Relaxed structures: Fm-3m ThGe(100) on I-4 Ni3P(110)

3 cells of ThGe(100) on 2 of Ni3P(110), with [011] along [001]; the film is strained by +0.5% and −2.9% in the plane and +0.4% along its normal. The learned potential PET-MAD placed the film on the substrate, for up to three pairs of terminations. DFT then relaxed up to 6 Å on each side of the interface, with the rest of the substrate held and the rest of the film rigid, and the same atoms of each slab alone.

The interface (12 Ge, 48 Ni, 16 P and 12 Th atoms), relaxed in r2SCAN+rVV10:
88
Lattice="4.317 0 0 0 12.5079 0 0 0 35.84" pbc="T T F"
Ni 3.353 5.364 6.839
Ni 1.195 11.618 6.839
Ni 0.021 2.955 6.883
Ni 2.179 9.209 6.883
P 1.187 4.735 7.011
P 3.345 10.989 7.011
Ni 3.261 0.662 7.12
Ni 1.103 6.916 7.12
P 1.118 1.201 7.434
P 3.276 7.455 7.434
Ni 2.256 3.033 7.914
Ni 0.097 9.287 7.914
Ni 2.167 5.586 8.907
Ni 0.008 11.839 8.907
Ni 4.301 4.324 8.967
Ni 2.142 10.578 8.967
Ni 4.306 1.933 9.27
Ni 2.148 8.187 9.27
Ni 2.145 0.707 9.398
Ni 4.303 6.961 9.398
Ni 2.201 3.341 10.299
Ni 0.042 9.594 10.299
P 0.994 5.221 10.631
P 3.153 11.475 10.631
P 1.157 1.642 11.161
Ni 3.159 5.622 11.209
P 3.316 7.896 11.161
Ni 1 11.876 11.209
Ni 4.296 3.453 11.527
Ni 2.137 9.707 11.527
Ni 3.338 1.045 11.586
Ni 1.18 7.299 11.586
Ni 2.164 2.82 12.92
Ni 1.203 5.211 12.886
Ni 4.298 9.091 12.892
Ni 3.318 11.485 12.904
Ni 0.981 0.676 13.268
P 3.345 4.628 13.296
Ni 3.152 6.923 13.267
P 1.147 10.904 13.306
P 1.013 7.332 13.826
P 3.167 1.077 13.876
Ni 0.072 2.945 14.204
Ni 2.181 9.216 14.177
Ni 0.051 5.6 15.04
Ni 2.153 11.89 15.064
Ni 2.177 4.367 15.18
Ni 4.257 10.617 15.17
Ni 4.184 8.243 15.429
Ni 2.181 2.029 15.56
Ni 2.14 6.962 15.639
Ni 0.049 0.744 15.677
Ni 0.171 3.476 16.572
Ni 2.116 9.692 16.553
P 3.229 5.32 16.888
P 0.93 11.549 16.915
P 0.977 7.943 17.236
P 3.425 1.747 17.434
Ni 3.069 12.01 17.499
Ni 1 5.758 17.571
Ni 4.214 9.746 17.735
Ni 1.244 1.186 17.792
Ni 2.306 3.588 17.798
Ni 3.075 7.334 17.905
Ge 2.511 5.523 19.644
Ge 2.684 9.631 19.596
Th 0.329 3.436 19.831
Ge 2.489 1.324 19.909
Th 0.452 11.745 19.953
Th 0.504 7.618 20.113
Th 2.58 1.353 22.911
Ge 0.415 3.448 22.893
Th 2.578 5.511 22.924
Th 2.594 9.695 22.908
Ge 0.423 11.768 22.943
Ge 0.423 7.599 23.014
Th 0.423 3.439 25.944
Th 0.423 7.608 25.944
Th 0.423 11.778 25.944
Ge 2.578 1.356 25.963
Ge 2.578 5.525 25.963
Ge 2.578 9.694 25.963
Th 2.584 1.352 28.901
Th 2.584 5.521 28.901
Th 2.584 9.691 28.901
Ge 0.427 3.435 29.087
Ge 0.427 7.605 29.087
Ge 0.427 11.774 29.087

The strained slab of Fm-3m ThGe(100) alone (12 Ge and 12 Th atoms), relaxed in r2SCAN+rVV10:
24
Lattice="4.317 0 0 0 12.5079 0 0 0 22.4" pbc="T T F"
Ge 2.575 1.421 6.595
Ge 2.575 5.591 6.595
Ge 2.575 9.76 6.595
Th 0.417 3.506 6.717
Th 0.417 7.675 6.717
Th 0.417 11.845 6.717
Th 2.574 1.422 9.666
Ge 0.415 3.507 9.674
Th 2.574 5.591 9.666
Ge 0.415 7.676 9.674
Th 2.574 9.76 9.666
Ge 0.415 11.845 9.674
Ge 2.571 1.422 12.714
Th 0.416 3.506 12.695
Ge 2.571 5.591 12.714
Th 0.416 7.675 12.695
Ge 2.571 9.761 12.714
Th 0.416 11.844 12.695
Th 2.578 1.419 15.651
Th 2.578 5.588 15.651
Th 2.578 9.757 15.651
Ge 0.421 3.502 15.837
Ge 0.421 7.671 15.837
Ge 0.421 11.84 15.837
